Relaxed surfaces of CsTe2La8As5Sn2Au2 (R-3m)

Miller indices refer to the conventional cell with roughly a = 4.5 Å, c = 105.5 Å. A slab's termination, or an adsorbate's site, needn't be the most stable one. Unless it was free, the lattice is the bulk crystal's, which may come from another functional.

A (0001) slab with Cs2La2Te4 beyond the crystal's formula (10 As, 4 Au, 4 Cs, 18 La, 4 Sn and 8 Te atoms), relaxed in r2SCAN+rVV10:
48
Lattice="4.532 0 0 0 7.8496 0 0 0 60.6421" pbc="T T F"
La 0 0.157 8.711
Te 2.266 6.355 9.842
Te 0 2.676 10.048
Cs 2.266 1.308 12.745
Cs 0 5.227 12.758
Te 2.266 3.924 15.47
Te 0 7.846 15.479
La 0 2.614 17.323
La 2.266 6.54 17.325
As 2.266 1.308 19.066
As 0 5.23 19.068
La 2.266 3.923 20.767
La 0 7.848 20.767
As 0 2.615 22.531
As 2.266 6.54 22.53
La 2.266 1.307 24.192
La 0 5.231 24.192
Au 0 2.615 26.275
Au 2.266 6.54 26.274
Sn 2.266 3.924 26.497
Sn 0 7.848 26.498
La 2.266 1.308 28.615
La 0 5.233 28.615
As 0 2.617 30.321
As 2.266 6.541 30.321
La 0 0 32.027
La 2.266 3.925 32.027
Sn 2.266 1.309 34.145
Sn 0 5.234 34.144
Au 0 2.618 34.367
Au 2.266 6.542 34.368
La 0 0.002 36.45
La 2.266 3.926 36.45
As 0 2.618 38.111
As 2.266 6.542 38.112
La 2.266 1.31 39.875
La 0 5.234 39.875
As 0 0.003 41.574
As 2.266 3.925 41.576
La 0 2.619 43.319
La 2.266 6.543 43.317
Te 2.266 1.309 45.172
Te 0 5.237 45.163
Cs 0 0.006 47.884
Cs 2.266 3.925 47.897
Te 0 2.557 50.594
Te 2.266 6.727 50.8
La 0 5.077 51.931

A (0001) slab with Cs2Te4 beyond the crystal's formula (10 As, 4 Au, 4 Cs, 16 La, 4 Sn and 8 Te atoms), relaxed in r2SCAN+rVV10:
46
Lattice="4.532 0 0 0 7.8496 0 0 0 56.9442" pbc="T T F"
Te 2.266 3.769 8.057
Te 0 5.38 8.079
Cs 0 2.68 11.033
Cs 2.266 6.498 11.039
Te 2.266 1.306 13.614
Te 0 5.233 13.639
La 0 0.004 15.522
La 2.266 3.921 15.527
As 0 2.614 17.214
As 2.266 6.541 17.211
La 2.266 1.306 18.945
La 0 5.233 18.944
As 2.266 3.924 20.679
As 0 7.848 20.68
La 0 2.615 22.352
La 2.266 6.539 22.353
Au 2.266 3.924 24.424
Au 0 7.849 24.424
Sn 2.266 1.307 24.649
Sn 0 5.232 24.65
La 0 2.617 26.768
La 2.266 6.541 26.768
As 0 0 28.472
As 2.266 3.925 28.472
La 2.266 1.308 30.176
La 0 5.233 30.176
Sn 0 2.617 32.294
Sn 2.266 6.542 32.295
Au 0 0.001 32.52
Au 2.266 3.926 32.52
La 2.266 1.31 34.592
La 0 5.235 34.592
As 0 0.002 36.264
As 2.266 3.926 36.265
La 0 2.616 38
La 2.266 6.543 37.999
As 2.266 1.308 39.733
As 0 5.236 39.731
La 2.266 3.929 41.417
La 0 7.846 41.423
Te 0 2.617 43.305
Te 2.266 6.543 43.33
Cs 2.266 1.352 45.905
Cs 0 5.169 45.911
Te 0 2.47 48.865
Te 2.266 4.08 48.887

A (0001) slab with As2Cs2La4Te4 beyond the crystal's formula (12 As, 4 Au, 4 Cs, 20 La, 4 Sn and 8 Te atoms), relaxed in r2SCAN+rVV10:
52
Lattice="4.532 0 0 0 7.8496 0 0 0 64.1271" pbc="T T F"
As 0 0.365 8.494
La 2.266 6.878 9.672
La 0 2.46 10.283
Te 0 5.335 11.523
Te 2.266 1.248 12.015
Cs 2.266 4.075 14.435
Cs 0 7.72 14.597
Te 0 2.635 17.179
Te 2.266 6.534 17.27
La 2.266 1.328 19.06
La 0 5.223 19.094
As 0 0.012 20.807
As 2.266 3.922 20.822
La 0 2.615 22.519
La 2.266 6.551 22.513
As 2.266 1.31 24.278
As 0 5.239 24.273
La 0 0.001 25.939
La 2.266 3.929 25.937
Au 2.266 1.31 28.021
Au 0 5.234 28.019
Sn 0 2.618 28.24
Sn 2.266 6.543 28.242
La 0 0.001 30.359
La 2.266 3.925 30.359
As 2.266 1.308 32.064
As 0 5.233 32.064
La 0 2.616 33.768
La 2.266 6.541 33.768
Sn 2.266 3.924 35.885
Sn 0 7.848 35.888
Au 2.266 1.307 36.106
Au 0 5.232 36.108
La 0 2.615 38.188
La 2.266 6.538 38.19
As 2.266 1.307 39.849
As 0 5.228 39.855
La 0 0.002 41.608
La 2.266 3.915 41.614
As 0 2.605 43.32
As 2.266 6.544 43.305
La 0 5.243 45.033
La 2.266 1.288 45.067
Te 2.266 3.933 46.857
Te 0 7.831 46.948
Cs 0 2.746 49.53
Cs 2.266 6.391 49.692
Te 2.266 1.368 52.112
Te 0 5.131 52.604
La 0 0.156 53.844
La 2.266 3.588 54.455
As 0 2.252 55.633

A (0001) slab (10 As, 4 Au, 2 Cs, 16 La, 4 Sn and 4 Te atoms), relaxed in r2SCAN+rVV10:
40
Lattice="4.532 0 0 0 7.8496 0 0 0 51.513" pbc="T T F"
Cs 0 7.846 8.575
Te 0 2.649 10.915
Te 2.266 6.5 10.934
La 2.266 1.324 12.761
La 0 5.211 12.796
As 2.266 3.921 14.523
As 0 7.847 14.516
La 0 2.608 16.222
La 2.266 6.544 16.216
As 2.266 1.306 17.979
As 0 5.23 17.978
La 2.266 3.924 19.638
La 0 7.845 19.64
Au 2.266 1.306 21.708
Au 0 5.231 21.711
Sn 0 2.614 21.944
Sn 2.266 6.539 21.944
La 0 0 24.053
La 2.266 3.924 24.053
As 2.266 1.308 25.757
As 0 5.233 25.757
La 0 2.617 27.46
La 2.266 6.542 27.46
Sn 0 0.002 29.569
Sn 2.266 3.927 29.569
Au 2.266 1.31 29.805
Au 0 5.235 29.802
La 0 2.621 31.873
La 2.266 6.543 31.875
As 2.266 1.311 33.534
As 0 5.236 33.535
La 0 0.009 35.291
La 2.266 3.922 35.297
As 0 2.619 36.997
As 2.266 6.545 36.99
La 0 5.255 38.717
La 2.266 1.293 38.752
Te 2.266 3.966 40.579
Te 0 7.817 40.598
Cs 0 2.62 42.938
